Relaxed structures: P4/mmm TiAl(110) on Pnnm CrB4(101)

2 cells of TiAl(110) on 1 of CrB4(101), with [1-11] along [010]; the film is strained by −2.4% and −4.7% in the plane and +3.8% along its normal. The learned potential PET-MAD placed the film on the substrate, for up to three pairs of terminations. DFT then relaxed up to 6 Å on each side of the interface, with the rest of the substrate held and the rest of the film rigid, and the same atoms of each slab alone.

The interface (12 Al, 40 B, 10 Cr and 12 Ti atoms), relaxed in r2SCAN+rVV10:
74
Lattice="5.4516 0 0 0 5.4993 0 0 0 35.84" pbc="T T F"
B 4.511 2.125 6.664
B 3.671 4.875 6.666
B 0.681 2.382 6.831
B 2.052 5.134 6.833
Cr 0 0.33 7.144
Cr 2.732 3.079 7.141
B 3.453 0.982 7.346
B 4.728 3.733 7.346
B 1.755 1.247 7.511
B 0.976 3.998 7.513
B 4.465 0.709 8.913
B 3.715 3.457 8.912
B 0.707 1 9.082
B 2.022 3.751 9.084
Cr 2.728 1.657 9.497
Cr 5.451 4.406 9.498
B 4.739 2.298 9.878
B 3.438 5.049 9.877
B 0.983 2.567 10.028
B 1.743 5.315 10.027
B 3.708 2.036 11.348
B 4.47 4.786 11.348
B 2.009 2.287 11.499
B 0.717 5.036 11.499
Cr 2.726 0.194 11.897
Cr 0 2.944 11.897
B 4.734 0.851 12.294
B 3.443 3.601 12.294
B 0.982 1.102 12.445
B 1.744 3.852 12.445
B 3.702 0.575 13.784
B 4.478 3.326 13.782
B 1.995 0.793 13.913
B 0.733 3.541 13.916
Cr 0.001 1.474 14.348
Cr 2.722 4.224 14.346
B 3.471 2.15 14.726
B 4.704 4.9 14.733
B 1.77 2.365 14.854
B 0.954 5.114 14.851
B 4.526 1.899 16.261
B 0.819 1.981 16.334
B 3.659 4.633 16.257
B 1.915 4.744 16.331
Cr 2.715 2.73 16.717
Cr 5.447 5.477 16.719
B 3.525 0.785 17.17
B 4.625 3.544 17.246
B 1.816 0.872 17.328
B 0.896 3.626 17.266
Ti 0.021 1.811 18.668
Ti 2.798 4.558 18.66
Al 2.745 1.797 19.156
Al 0.042 4.557 19.156
Ti 4.141 0.449 21.05
Al 1.407 0.454 21.022
Al 4.13 3.2 21.016
Ti 1.412 3.206 21.054
Ti 0.038 1.831 23.109
Al 2.765 1.827 23.073
Al 0.042 4.579 23.074
Ti 2.768 4.577 23.109
Al 1.403 0.454 25.141
Ti 4.129 0.453 25.133
Ti 1.403 3.202 25.133
Al 4.129 3.204 25.141
Ti 0.038 1.829 27.18
Al 2.765 1.83 27.218
Al 0.039 4.58 27.218
Ti 2.764 4.578 27.18
Al 1.397 0.453 29.231
Ti 4.122 0.452 29.226
Ti 1.396 3.202 29.226
Al 4.122 3.202 29.231

The strained slab of P4/mmm TiAl(110) alone (12 Al and 12 Ti atoms), relaxed in r2SCAN+rVV10:
24
Lattice="5.4516 0 0 0 5.4993 0 0 0 24" pbc="T T F"
Ti 0.054 1.82 6.891
Al 2.78 1.819 6.884
Al 0.053 4.57 6.884
Ti 2.778 4.569 6.891
Al 1.417 0.446 8.889
Ti 4.143 0.446 8.937
Ti 1.418 3.196 8.937
Al 4.143 3.195 8.889
Ti 0.056 1.821 10.988
Al 2.781 1.821 10.974
Al 0.055 4.571 10.973
Ti 2.781 4.571 10.988
Al 1.419 0.448 13.019
Ti 4.145 0.446 13.011
Ti 1.419 3.196 13.011
Al 4.145 3.197 13.019
Ti 0.054 1.822 15.058
Al 2.781 1.823 15.096
Al 0.055 4.573 15.096
Ti 2.78 4.572 15.058
Al 1.413 0.446 17.109
Ti 4.138 0.445 17.104
Ti 1.412 3.195 17.104
Al 4.139 3.196 17.109
